Relaxed point defects in Zn2BeO3 (Cmc21)

Each is one defect in a periodic cell, named by the atoms that it adds and removes. Nearby atoms may have rearranged, and its site needn't be the most stable one. Unless it was free, the lattice is the bulk crystal's, which may come from another functional.

O in place of one Be atom (Be15O49Zn32, charge +2), loosely relaxed in r2SCAN:
96
Lattice="0 -10.5864 0 -9.183 -5.2932 0 0 -5.2932 -9.7127" pbc="T T T"
O -4.582 -8.572 -8.052
O -0.068 -6.066 -8.113
O -9.15 -16.511 -8.047
O -4.583 -13.87 -8.046
O -1.278 -14.398 -7.784
O -7.616 -8.78 -7.845
O -3.224 -6.308 -7.754
O -5.901 -16.822 -7.747
O -7.852 -14.187 -7.748
O -5.931 -11.57 -7.748
O -3.234 -11.593 -7.743
O -1.355 -8.956 -7.747
O -0.217 -4.463 -7.392
Zn -7.66 -17.533 -7.276
Be -9.175 -15.031 -7.274
Zn -6.092 -14.916 -7.293
Be -4.591 -12.409 -7.27
Zn -7.68 -12.298 -7.268
Zn -6.006 -9.669 -7.279
Zn -3.138 -9.656 -7.289
Be -4.596 -7.118 -7.271
Zn -3.3 -15.049 -7.246
Zn -1.456 -12.119 -7.241
Zn -1.52 -7.096 -7.224
O -4.597 -12.589 -5.625
O -0.009 -9.944 -5.62
O -4.586 -7.292 -5.623
O -7.824 -17.524 -5.314
O -5.95 -14.878 -5.324
O -3.253 -14.9 -5.319
O -1.353 -12.257 -5.324
O -7.848 -12.229 -5.312
O -5.939 -9.593 -5.313
O -3.243 -9.596 -5.312
O -1.352 -6.968 -5.276
O -0.036 -4.614 -5.312
Be -9.169 -16.702 -4.851
Zn -7.722 -14.152 -4.869
Be -4.613 -14.046 -4.851
Zn -6.061 -11.504 -4.864
Zn -3.151 -11.507 -4.862
Zn -6.044 -6.201 -4.861
Zn -1.473 -8.899 -4.817
Zn -7.681 -8.832 -4.835
Be -4.591 -8.757 -4.85
Zn -3.133 -6.242 -4.82
Be -0.008 -6.168 -4.787
Zn -1.535 -3.548 -4.782
O -4.59 -13.872 -3.204
O 0.001 -11.227 -3.199
O -4.595 -8.576 -3.194
O -0.003 -5.958 -3.147
O -7.83 -14.214 -2.892
O -5.93 -11.568 -2.893
O -3.241 -11.576 -2.891
O -7.832 -8.926 -2.865
O -5.942 -6.282 -2.886
O -3.252 -6.276 -2.862
O -1.36 -8.93 -2.829
O -1.367 -3.642 -2.836
Be -9.161 -15.054 -2.454
Zn -1.473 -12.3 -2.455
Zn -6.049 -14.95 -2.448
Be -4.593 -12.411 -2.435
Zn -7.685 -12.297 -2.432
Zn -6.053 -9.66 -2.429
Zn -3.163 -9.673 -2.442
Be -4.602 -7.117 -2.419
Zn -7.705 -7.009 -2.444
Zn -1.492 -6.991 -2.431
Be 0 -4.471 -2.408
Zn -3.149 -4.362 -2.417
O -9.153 -15.246 -0.77
O -4.596 -12.604 -0.776
O -4.59 -7.314 -0.762
O 0.001 -4.658 -0.758
O -7.825 -12.232 -0.461
O -7.84 -6.954 -0.453
O -5.919 -4.325 -0.472
O -1.35 -1.666 -0.486
O -5.937 -9.598 -0.45
O -3.243 -9.62 -0.431
O -1.349 -6.958 -0.414
O -3.241 -4.308 -0.439
Zn -1.484 -8.867 -0.269
Zn -7.676 -14.149 -0.075
Be -0.011 -0.848 -0.12
Zn -3.128 -11.551 -0.031
Zn -6.044 -11.513 -0.014
Be -9.163 -11.41 -0.003
Zn -7.714 -8.878 -0.022
Be -4.597 -8.767 -0.002
Zn -6.053 -6.23 -0.021
Zn -3.145 -6.219 -0.017
Zn -1.464 -3.585 -0.017
Be -4.59 -3.474 -0.01

O in place of one Be atom (Be15O49Zn32, charge -2), loosely relaxed in r2SCAN:
96
Lattice="0 -10.5864 0 -9.183 -5.2932 0 0 -5.2932 -9.7127" pbc="T T T"
Zn -6.053 -16.824 -9.698
Be -9.163 -16.703 -9.704
Zn -3.131 -11.518 -9.708
Zn -1.449 -8.823 -9.697
Zn -7.759 -19.538 -9.571
O -9.056 -11.645 -8.309
O -9.135 -16.445 -8.054
O -4.623 -13.84 -8.072
O -4.557 -8.558 -8.066
O -1.192 -14.949 -7.98
O -5.881 -16.81 -7.719
O -7.802 -14.199 -7.743
O -5.909 -11.576 -7.742
O -3.28 -11.466 -7.727
O -1.326 -8.877 -7.722
O -7.607 -8.785 -7.693
O -3.246 -6.31 -7.739
Zn -7.683 -17.547 -7.288
Be -9.152 -14.968 -7.289
Zn -6.08 -14.913 -7.288
Be -4.575 -12.386 -7.28
Zn -5.995 -9.672 -7.283
Zn -3.087 -9.547 -7.277
Be -4.574 -7.122 -7.283
Zn -1.369 -6.753 -7.263
Zn -3.325 -15.027 -7.223
Zn -7.687 -12.233 -7.221
Zn -1.455 -11.997 -7.229
O -1.778 -13.849 -7.147
O -9.157 -15.212 -5.629
O -4.581 -12.618 -5.615
O -4.572 -7.32 -5.615
O -9.175 -10.04 -5.395
O -7.823 -17.518 -5.296
O -5.941 -14.891 -5.308
O -7.807 -12.277 -5.255
O -5.887 -9.629 -5.285
O -3.229 -9.589 -5.29
O -1.333 -6.986 -5.283
O -3.323 -14.983 -5.218
O -1.354 -12.137 -5.229
Zn -1.454 -14.18 -5.068
Zn -7.736 -8.91 -5.043
Zn -3.153 -11.506 -4.853
Zn -1.448 -8.878 -4.855
Zn -6.036 -6.225 -4.902
Be -9.162 -16.672 -4.84
Zn -7.696 -14.173 -4.844
Be -4.598 -14.085 -4.809
Zn -6.049 -11.525 -4.832
Be -9.169 -11.433 -4.758
Be -4.58 -8.774 -4.834
Zn -3.088 -6.28 -4.799
O -9.138 -16.511 -3.21
O -4.6 -13.882 -3.158
O -4.581 -8.589 -3.176
O -9.175 -11.322 -3.09
O -1.336 -3.661 -2.957
O -7.807 -14.233 -2.882
O -5.927 -11.583 -2.854
O -3.263 -11.575 -2.885
O -7.824 -8.985 -2.949
O -1.327 -8.955 -2.865
O -5.885 -6.273 -2.927
O -3.213 -6.311 -2.821
Zn -1.456 -12.338 -2.573
Zn -7.667 -7.077 -2.601
Be -0.001 -4.493 -2.471
Zn -3.077 -4.363 -2.464
Be -9.136 -15.082 -2.421
Zn -6.053 -14.971 -2.391
Be -4.587 -12.418 -2.401
Zn -7.679 -12.34 -2.374
Zn -6.076 -9.658 -2.438
Zn -3.115 -9.67 -2.435
Be -4.578 -7.122 -2.413
Zn -1.459 -7.055 -2.36
O -9.116 -15.288 -0.81
O -4.58 -12.592 -0.75
O -4.595 -7.298 -0.76
O -0.014 -4.657 -0.772
O -7.764 -7.024 -0.662
O -1.362 -1.68 -0.616
O -5.945 -9.616 -0.455
O -3.267 -9.608 -0.471
O -3.221 -4.312 -0.468
O -7.83 -12.273 -0.411
O -1.342 -7.006 -0.364
O -5.922 -4.325 -0.437
Be -9.125 -6.242 -0.128
Zn -3.073 -11.526 -0.01
Zn -1.435 -8.952 -0.035
Zn -7.731 -8.861 -0.009
Be -4.602 -8.768 -0.009
Zn -6.1 -6.245 -0.011
Be -4.574 -3.48 0.001

O in place of one Be atom (Be15O49Zn32, charge +1, atomic moments summing to 0.9 μB), loosely relaxed in r2SCAN:
96
Lattice="0 -10.5864 0 -9.183 -5.2932 0 0 -5.2932 -9.7127" pbc="T T T"
O -0.042 -6.188 -8.155
O -4.592 -13.865 -8.051
O -4.568 -8.57 -8.054
O -9.158 -16.509 -8.048
O -1.416 -14.248 -7.822
O -1.351 -8.95 -7.751
O -7.612 -8.773 -7.806
O -5.888 -16.818 -7.744
O -7.843 -14.189 -7.739
O -5.933 -11.573 -7.745
O -3.242 -11.585 -7.738
O -3.219 -6.293 -7.747
O -0.366 -4.384 -7.412
Zn -7.667 -17.52 -7.281
Be -9.18 -15.028 -7.279
Zn -6.087 -14.917 -7.292
Be -4.595 -12.411 -7.275
Zn -7.697 -12.274 -7.262
Zn -1.457 -12.16 -7.272
Zn -5.998 -9.667 -7.279
Zn -3.123 -9.648 -7.293
Be -4.581 -7.113 -7.281
Zn -3.285 -15.021 -7.243
Zn -1.498 -7.068 -7.223
O -4.598 -12.591 -5.625
O -0.007 -9.937 -5.622
O -4.582 -7.293 -5.623
O -7.822 -17.511 -5.311
O -5.944 -14.88 -5.314
O -3.252 -14.896 -5.307
O -1.347 -12.255 -5.332
O -7.843 -12.235 -5.296
O -5.922 -9.598 -5.305
O -3.234 -9.597 -5.311
O -1.349 -6.966 -5.264
O -0.014 -4.616 -5.299
Be -9.168 -16.695 -4.86
Zn -7.721 -14.155 -4.864
Zn -6.061 -11.506 -4.856
Zn -3.142 -11.512 -4.874
Zn -7.674 -8.829 -4.864
Zn -6.039 -6.207 -4.861
Be -4.609 -14.046 -4.845
Zn -1.464 -8.894 -4.816
Be -4.583 -8.76 -4.849
Zn -3.13 -6.235 -4.827
Be -0.002 -6.149 -4.779
Zn -1.515 -3.552 -4.792
O -4.593 -13.875 -3.197
O -0.005 -11.229 -3.209
O -4.593 -8.58 -3.192
O -9.179 -11.263 -3.135
O -7.833 -14.229 -2.884
O -5.934 -11.573 -2.882
O -3.253 -11.576 -2.904
O -7.83 -8.93 -2.87
O -5.939 -6.283 -2.884
O -3.256 -6.276 -2.861
O -1.357 -8.933 -2.826
O -1.365 -3.645 -2.833
Zn -1.485 -12.302 -2.481
Zn -7.713 -7.016 -2.459
Be -9.163 -15.067 -2.44
Zn -6.052 -14.956 -2.438
Be -4.595 -12.412 -2.431
Zn -7.691 -12.313 -2.425
Be -9.177 -9.767 -2.412
Zn -6.065 -9.66 -2.431
Zn -3.16 -9.678 -2.442
Be -4.602 -7.122 -2.421
Zn -1.491 -6.992 -2.43
Zn -3.143 -4.361 -2.413
O -9.15 -15.264 -0.766
O -4.586 -12.602 -0.773
O -9.173 -9.954 -0.756
O -4.59 -7.313 -0.764
O -7.829 -12.25 -0.454
O -7.826 -6.969 -0.485
O -5.917 -4.325 -0.466
O -1.354 -1.672 -0.525
O -5.932 -9.607 -0.449
O -3.243 -9.621 -0.441
O -1.353 -6.954 -0.423
O -3.236 -4.311 -0.439
Zn -1.468 -8.871 -0.243
Be -0.004 -0.874 -0.115
Zn -7.687 -14.174 -0.023
Zn -6.047 -11.527 -0.009
Zn -3.111 -11.55 -0.018
Be -9.163 -11.411 -0.006
Zn -7.71 -8.879 -0.014
Be -4.595 -8.771 -0.003
Zn -6.059 -6.233 -0.016
Zn -3.145 -6.219 -0.012
Zn -1.455 -3.577 -0.019
Be -4.582 -3.477 -0.004

O in place of one Be atom (Be15O49Zn32, charge -1, atomic moments summing to 0.9 μB), loosely relaxed in r2SCAN:
96
Lattice="0 -10.5864 0 -9.183 -5.2932 0 0 -5.2932 -9.7127" pbc="T T T"
Zn -6.05 -16.821 -9.705
Zn -3.086 -16.825 -9.709
Be -9.15 -16.698 -9.708
Zn -3.141 -11.512 -9.709
Zn -1.447 -8.852 -9.71
Be -4.58 -8.772 -9.703
Zn -7.745 -19.513 -9.596
O -1.243 -14.929 -8.156
O -9.102 -11.496 -8.223
O -9.121 -16.447 -8.055
O -4.594 -13.856 -8.055
O -4.557 -8.563 -8.053
O -5.876 -16.801 -7.727
O -7.818 -14.158 -7.732
O -5.905 -11.564 -7.74
O -3.25 -11.515 -7.722
O -1.334 -8.893 -7.725
O -7.657 -8.795 -7.71
O -3.221 -6.313 -7.724
Zn -7.669 -17.55 -7.288
Be -9.152 -14.976 -7.286
Zn -6.094 -14.905 -7.291
Be -4.58 -12.392 -7.275
Zn -1.433 -12.032 -7.252
Zn -6.028 -9.65 -7.288
Zn -3.1 -9.586 -7.275
Be -4.571 -7.12 -7.279
Zn -3.356 -15.055 -7.173
O -1.639 -13.972 -7.247
Zn -7.687 -12.199 -7.219
Zn -1.388 -6.903 -7.245
O -9.166 -15.229 -5.629
O -4.588 -12.614 -5.615
O -4.568 -7.312 -5.612
O -0.006 -4.734 -5.409
O -7.815 -17.525 -5.293
O -5.934 -14.897 -5.309
O -7.802 -12.264 -5.257
O -1.348 -12.209 -5.279
O -5.901 -9.616 -5.292
O -3.227 -9.606 -5.286
O -1.334 -6.997 -5.261
O -3.287 -14.946 -5.214
Zn -7.74 -8.907 -5.004
Zn -1.445 -3.608 -4.952
Be -9.163 -16.701 -4.855
Zn -7.693 -14.17 -4.865
Zn -3.142 -11.53 -4.866
Zn -6.032 -6.23 -4.878
Be -4.601 -14.075 -4.809
Zn -6.044 -11.508 -4.83
Be -9.164 -11.422 -4.766
Zn -1.449 -8.901 -4.84
Be -4.586 -8.774 -4.842
Zn -3.093 -6.272 -4.806
O -9.159 -16.521 -3.221
O -4.601 -13.875 -3.164
O -4.59 -8.581 -3.182
O -9.162 -11.295 -3.099
O -7.809 -14.238 -2.902
O -5.923 -11.58 -2.853
O -3.244 -11.594 -2.893
O -7.825 -8.957 -2.929
O -5.901 -6.28 -2.901
O -1.343 -3.659 -2.902
O -1.342 -8.955 -2.835
O -3.223 -6.3 -2.829
Zn -1.449 -12.331 -2.511
Be -9.168 -9.775 -2.45
Zn -3.149 -9.692 -2.464
Zn -7.682 -7.053 -2.544
Be -9.126 -15.088 -2.443
Zn -6.052 -14.964 -2.403
Be -4.584 -12.415 -2.403
Zn -7.678 -12.343 -2.387
Zn -6.083 -9.654 -2.438
Be -4.582 -7.121 -2.407
Zn -1.456 -7.02 -2.4
Zn -3.102 -4.356 -2.438
O -9.102 -15.292 -0.824
O -4.574 -12.594 -0.751
O -9.178 -9.948 -0.763
O -4.592 -7.306 -0.752
O -7.789 -6.999 -0.584
O -1.354 -1.674 -0.554
O -5.938 -9.61 -0.452
O -3.259 -9.614 -0.479
O -3.225 -4.308 -0.452
O -7.826 -12.265 -0.428
O -1.344 -6.972 -0.386
O -5.925 -4.317 -0.445
Zn -1.443 -8.907 -0.276
Be -9.14 -6.203 -0.091
Zn -7.716 -8.862 -0.003
Be -4.596 -8.771 -0.002
Zn -6.087 -6.231 -0.007

Zn in place of one O atom (Be16O47Zn33, charge +2), loosely relaxed in r2SCAN:
96
Lattice="0 -10.5864 0 -9.183 -5.2932 0 0 -5.2932 -9.7127" pbc="T T T"
Zn -6.019 -16.769 -9.676
Zn -7.726 -14.179 -9.67
Be -4.627 -14.055 -9.701
Zn -3.167 -11.476 -9.679
Be -0.001 -11.38 -9.671
Zn -1.461 -8.886 -9.671
Be -4.556 -8.762 -9.701
Be -0.002 -14.987 -8.543
O -4.592 -13.875 -8.04
O -0.001 -11.229 -8.011
O -4.59 -8.582 -8.039
O -0.002 -5.956 -7.986
O -1.316 -14.254 -7.901
O -7.868 -8.961 -7.897
O -5.942 -16.881 -7.705
O -7.837 -14.234 -7.685
O -5.946 -11.568 -7.728
O -3.242 -11.588 -7.707
O -1.35 -8.941 -7.686
O -3.238 -6.274 -7.726
Zn -7.721 -17.612 -7.294
Zn -6.045 -14.961 -7.26
Zn -3.123 -14.94 -7.297
Zn -7.664 -12.356 -7.253
Be -4.595 -12.414 -7.263
Zn -1.464 -12.32 -7.294
Zn -3.139 -9.67 -7.257
Zn -6.058 -9.648 -7.298
Be -4.589 -7.12 -7.262
Be -0.002 -9.77 -7.225
Zn -1.52 -7.064 -7.249
Zn -9.178 -9.855 -6.39
O -4.611 -12.59 -5.613
O -4.573 -7.296 -5.613
O 0 -9.922 -5.55
O -7.84 -17.532 -5.302
O -5.912 -14.902 -5.277
O -3.179 -14.854 -5.316
O -7.85 -12.247 -5.258
O -1.343 -12.24 -5.303
O -6.004 -9.561 -5.317
O -3.272 -9.612 -5.274
O -1.334 -6.957 -5.255
Zn -6.037 -11.481 -4.853
Zn -3.132 -11.541 -4.865
Zn -6.051 -6.244 -4.867
Zn -3.146 -6.188 -4.853
Zn -7.673 -14.202 -4.804
Be -4.565 -14.044 -4.845
Be 0.001 -11.404 -4.829
Zn -1.51 -8.911 -4.804
Zn -7.771 -8.844 -4.752
Be -4.619 -8.751 -4.844
Zn -1.408 -3.552 -4.757
Be 0 -6.401 -4.619
O -4.567 -13.871 -3.191
O -4.619 -8.576 -3.192
O -0.001 -11.213 -3.13
O 0 -5.967 -3.116
O -5.917 -11.557 -2.882
O -3.235 -11.595 -2.881
O -5.952 -6.3 -2.883
O -3.269 -6.265 -2.883
O -7.831 -14.216 -2.779
O -7.844 -8.939 -2.816
O -1.357 -8.924 -2.779
O -1.342 -3.645 -2.82
Zn -6.002 -14.981 -2.489
Zn -3.187 -9.689 -2.491
Be -4.585 -12.414 -2.419
Zn -7.659 -12.27 -2.401
Zn -1.478 -12.309 -2.418
Zn -6.055 -9.652 -2.391
Be -0.003 -9.747 -2.43
Be -4.602 -7.119 -2.42
Zn -7.707 -7.017 -2.417
Zn -1.526 -6.977 -2.403
Be -0.003 -4.469 -2.356
Zn -3.129 -4.36 -2.395
O -4.606 -12.595 -0.756
O -4.58 -7.302 -0.757
O -0.002 -4.639 -0.718
O -0.001 -9.883 -0.483
O -3.331 -9.648 -0.492
O -5.855 -4.354 -0.49
O -7.819 -12.175 -0.435
O -5.966 -9.581 -0.422
O -7.84 -6.962 -0.43
O -1.365 -6.88 -0.437
O -3.22 -4.287 -0.425
O -1.346 -1.669 -0.429
Zn -7.493 -14.037 -0.232
Zn -1.693 -8.742 -0.235
Zn -3.135 -11.537 -0.001
Zn -6.05 -6.245 -0.002
Be -0.001 -0.945 -0.014

Zn in place of one O atom (Be16O47Zn33, charge +4), loosely relaxed in r2SCAN:
96
Lattice="0 -10.5864 0 -9.183 -5.2932 0 0 -5.2932 -9.7127" pbc="T T T"
Zn -7.713 -14.124 -9.654
Be -9.177 -11.397 -9.63
Zn -9.148 -18.633 -8.86
O -4.547 -13.86 -8.07
O -4.556 -8.563 -8.059
O -0.035 -11.286 -8.032
O -9.169 -11.224 -7.956
O -5.878 -16.828 -7.754
O -7.811 -14.262 -7.669
O -1.18 -14.149 -7.676
O -5.965 -11.616 -7.738
O -3.282 -11.53 -7.74
O -1.3 -8.933 -7.737
O -3.204 -6.273 -7.731
Zn -3.114 -14.951 -7.352
Be -4.587 -12.423 -7.274
Zn -3.049 -9.618 -7.277
Be -4.558 -7.104 -7.262
Zn -5.977 -14.885 -7.246
Zn -7.709 -12.333 -7.198
Zn -5.729 -9.807 -7.244
Be -0.004 -9.708 -7.212
Zn -1.501 -7.076 -7.231
Zn -7.609 -17.104 -7.1
Zn -1.602 -12.191 -7.101
Be -0.326 -4.729 -7.056
O -9.174 -15.245 -5.568
O -4.594 -12.604 -5.631
O -9.182 -9.976 -5.559
O -4.576 -7.311 -5.631
O -3.2 -14.888 -5.381
O -5.947 -9.617 -5.359
O -7.841 -17.559 -5.287
O -5.912 -14.942 -5.265
O -3.243 -9.623 -5.298
O -1.337 -6.979 -5.253
O -7.821 -12.281 -5.22
O -1.342 -12.248 -5.211
Be -4.544 -14.067 -4.871
Be -4.589 -8.76 -4.861
Zn -3.13 -6.206 -4.863
Zn -7.672 -14.195 -4.819
Be -9.17 -11.453 -4.788
Zn -6.036 -11.534 -4.818
Zn -3.152 -11.543 -4.82
Be -0.008 -11.413 -4.778
Zn -7.687 -8.885 -4.846
Zn -1.486 -8.89 -4.806
Zn -6.017 -6.285 -4.802
Zn -1.481 -3.577 -4.779
O -4.524 -13.875 -3.22
O -4.631 -8.587 -3.222
O -9.161 -16.51 -3.141
O -9.174 -11.232 -3.142
O -3.227 -11.624 -2.864
O -7.838 -8.925 -2.894
O -5.957 -6.349 -2.852
O -3.272 -6.263 -2.881
O -7.781 -14.232 -2.755
O -5.911 -11.563 -2.837
O -1.371 -8.938 -2.769
O -1.32 -3.625 -2.838
Zn -5.875 -15.05 -2.572
Zn -3.257 -9.735 -2.556
Zn -7.675 -12.257 -2.525
Zn -1.508 -6.953 -2.508
Be -9.179 -15.079 -2.443
Be -4.569 -12.44 -2.412
Zn -1.453 -12.303 -2.394
Be -9.164 -9.739 -2.417
Zn -6.089 -9.633 -2.4
Be -4.587 -7.148 -2.422
Zn -7.73 -7.041 -2.374
Zn -3.077 -4.352 -2.398
O -4.607 -12.641 -0.764
O -9.146 -9.909 -0.758
O -4.548 -7.345 -0.773
Zn -7.445 -14.287 -0.67
O -9.172 -15.167 -0.645
Zn -1.714 -8.946 -0.587
O -3.384 -9.716 -0.513
O -5.77 -4.435 -0.486
O -5.995 -9.604 -0.424
O -1.31 -6.996 -0.433
O -7.853 -6.925 -0.395
O -3.164 -4.313 -0.424
O -1.322 -1.611 -0.409
O -7.866 -12.361 -0.316
Be -0.027 -5.982 -0.051
Zn -3.135 -11.59 -0.002
Zn -6.012 -11.51 -0.017
Be -4.629 -8.793 -0.012
Zn -6.035 -6.327 -0.01
Zn -3.135 -6.222 -0.007
Be -4.515 -3.498 -0.008
Zn -1.438 -3.524 -0.014

Zn in place of one O atom (Be16O47Zn33, charge -2), loosely relaxed in r2SCAN:
96
Lattice="0 -10.5864 0 -9.183 -5.2932 0 0 -5.2932 -9.7127" pbc="T T T"
Zn -7.712 -19.523 -9.71
Zn -3.087 -11.537 -9.661
Zn -1.381 -14.137 -9.646
O -9.098 -16.262 -8.184
O -4.653 -13.874 -8.08
O -0.142 -6.1 -8.073
O -4.592 -8.618 -8.045
O -5.809 -11.582 -7.783
O -1.426 -8.971 -7.801
O -5.936 -16.789 -7.716
O -1.621 -14.478 -7.72
O -7.86 -14.047 -7.749
O -3.086 -11.689 -7.693
O -3.313 -6.338 -7.75
Zn -8.217 -19.302 -7.529
Zn -6.145 -14.855 -7.299
Be -4.511 -12.429 -7.298
Zn -1.129 -12.439 -7.314
Zn -7.65 -12.112 -7.311
Zn -3.166 -9.762 -7.307
Zn -6.133 -9.65 -7.287
Be -0.031 -9.641 -7.349
Be -4.639 -7.157 -7.28
Zn -1.625 -7.17 -7.288
Zn -3.386 -15.036 -7.229
Be -0.641 -4.937 -7.181
Zn -7.743 -17.171 -7.01
O -0.017 -9.895 -5.669
O -0.194 -4.776 -5.7
O -4.559 -12.603 -5.634
O -4.571 -7.312 -5.61
O -3.268 -14.914 -5.258
O -5.925 -14.83 -5.317
O -7.833 -12.232 -5.323
O -1.322 -12.207 -5.293
O -3.214 -9.596 -5.321
O -1.362 -7.013 -5.329
O -5.82 -9.661 -5.19
Zn -7.61 -8.725 -5.131
O -7.74 -17.242 -4.986
Zn -7.729 -14.157 -4.891
Zn -6.041 -11.544 -4.865
Zn -3.106 -11.509 -4.89
Be -0.018 -6.159 -4.865
Zn -1.466 -3.527 -4.894
Be -4.581 -14.028 -4.837
Be -0.02 -11.328 -4.785
Zn -1.47 -8.899 -4.827
Be -4.549 -8.783 -4.822
Zn -3.091 -6.243 -4.829
Zn -5.897 -6.147 -4.793
O -4.59 -13.845 -3.192
O -0.112 -11.174 -3.164
O -4.551 -8.549 -3.163
O -0.02 -5.934 -3.243
O -7.855 -8.904 -3.077
O -7.87 -14.22 -2.908
O -5.949 -11.58 -2.876
O -3.277 -11.55 -2.892
O -1.366 -8.879 -2.872
O -3.225 -6.267 -2.863
O -1.372 -3.629 -2.922
O -5.889 -6.257 -2.819
Zn -7.729 -6.986 -2.576
Zn -6.084 -14.915 -2.479
Zn -7.727 -12.292 -2.476
Be -9.165 -9.73 -2.529
Zn -6.1 -9.632 -2.538
Be -4.607 -12.385 -2.41
Zn -1.515 -12.31 -2.446
Be -0.053 -9.752 -2.41
Zn -3.119 -9.65 -2.4
Be -4.561 -7.102 -2.379
Zn -1.452 -6.983 -2.391
Zn -3.143 -4.357 -2.43
O -9.131 -9.905 -0.881
O -4.582 -12.573 -0.751
O -0.072 -10.008 -0.818
O -4.562 -7.284 -0.739
O -7.814 -12.229 -0.53
O -5.941 -9.59 -0.516
O -7.844 -6.938 -0.532
O -5.901 -4.285 -0.544
O -3.243 -4.329 -0.451
O -1.387 -1.711 -0.48
O -3.225 -9.574 -0.44
O -1.305 -6.923 -0.436
Zn -1.444 -3.634 -0.066
Be -0.045 -0.867 -0.069
Zn -6.086 -11.515 -0.001
Zn -3.118 -11.482 -0.011
Be -9.107 -11.364 -0.037
Zn -7.706 -8.836 -0.031
Be -4.594 -8.761 -0.025
Zn -6.068 -6.183 -0.045
Be -4.592 -3.473 -0.001

Zn in place of one O atom (Be16O47Zn33, charge +3, atomic moments summing to 0.7 μB), loosely relaxed in r2SCAN:
96
Lattice="0 -10.5864 0 -9.183 -5.2932 0 0 -5.2932 -9.7127" pbc="T T T"
Zn -6.007 -16.772 -9.681
Zn -7.729 -14.192 -9.665
Be -4.624 -14.057 -9.707
Zn -3.179 -11.479 -9.681
Be 0 -11.382 -9.666
Zn -1.456 -8.899 -9.666
Be -4.559 -8.763 -9.707
Be -0.002 -14.999 -8.527
O -4.589 -13.869 -8.05
O -4.595 -8.575 -8.05
O -0.001 -11.228 -8.009
O -0.001 -5.956 -7.972
O -1.3 -14.265 -7.824
O -7.884 -8.972 -7.825
O -5.938 -16.874 -7.708
O -7.84 -14.24 -7.685
O -5.946 -11.581 -7.732
O -3.247 -11.581 -7.709
O -1.346 -8.946 -7.686
O -3.239 -6.288 -7.733
Zn -7.71 -17.594 -7.305
Zn -6.044 -14.951 -7.282
Zn -3.141 -14.962 -7.339
Zn -7.665 -12.362 -7.279
Be -4.593 -12.414 -7.266
Zn -1.476 -12.3 -7.305
Zn -6.042 -9.669 -7.34
Zn -3.14 -9.659 -7.283
Be -4.593 -7.121 -7.266
Zn -1.52 -7.07 -7.278
Be -0.001 -9.77 -7.223
Zn 0.001 -4.528 -6.397
O -4.601 -12.591 -5.613
O -4.583 -7.298 -5.613
O 0 -9.918 -5.543
O -3.208 -14.882 -5.351
O -5.976 -9.588 -5.351
O -7.848 -17.533 -5.311
O -5.923 -14.894 -5.294
O -7.859 -12.215 -5.279
O -1.337 -12.24 -5.312
O -3.26 -9.601 -5.293
O -1.326 -6.923 -5.279
Be -4.585 -14.044 -4.851
Zn -6.037 -11.497 -4.852
Zn -3.138 -11.514 -4.866
Be -4.597 -8.751 -4.851
Zn -6.046 -6.221 -4.867
Zn -3.146 -6.204 -4.851
Zn -7.672 -14.195 -4.807
Be 0 -11.395 -4.819
Zn -1.511 -8.902 -4.808
Zn -1.601 -14.044 -4.706
Zn -7.583 -8.75 -4.706
Be 0 -6.489 -4.587
O -4.568 -13.879 -3.201
O -4.616 -8.585 -3.201
O -0.001 -11.215 -3.127
O -0.001 -5.97 -3.128
O -5.916 -11.558 -2.887
O -3.227 -11.598 -2.888
O -5.958 -6.304 -2.889
O -3.269 -6.265 -2.886
O -7.832 -14.203 -2.786
O -7.843 -8.94 -2.829
O -1.354 -8.909 -2.786
O -1.343 -3.646 -2.829
Zn -6.008 -14.984 -2.482
Zn -3.178 -9.69 -2.483
Be -0.002 -9.736 -2.451
Be -4.582 -12.419 -2.426
Zn -7.653 -12.257 -2.381
Zn -1.476 -12.3 -2.385
Zn -6.042 -9.659 -2.379
Be -4.605 -7.125 -2.426
Zn -7.709 -7.007 -2.385
Zn -1.532 -6.964 -2.381
Be -0.002 -4.473 -2.366
Zn -3.142 -4.365 -2.38
O -4.607 -12.602 -0.768
O -4.578 -7.31 -0.768
O -0.001 -4.648 -0.732
O -0.001 -9.878 -0.456
O -3.32 -9.657 -0.483
O -5.865 -4.364 -0.483
O -7.818 -12.187 -0.414
O -5.965 -9.584 -0.423
O -7.842 -6.97 -0.416
O -1.367 -6.893 -0.414
O -3.22 -4.291 -0.423
O -1.344 -1.678 -0.416
Zn -7.498 -14.048 -0.224
Zn -1.687 -8.753 -0.225
Zn -3.138 -11.556 -0.005
Zn -6.047 -6.264 -0.005
Be -0.001 -0.95 -0.007
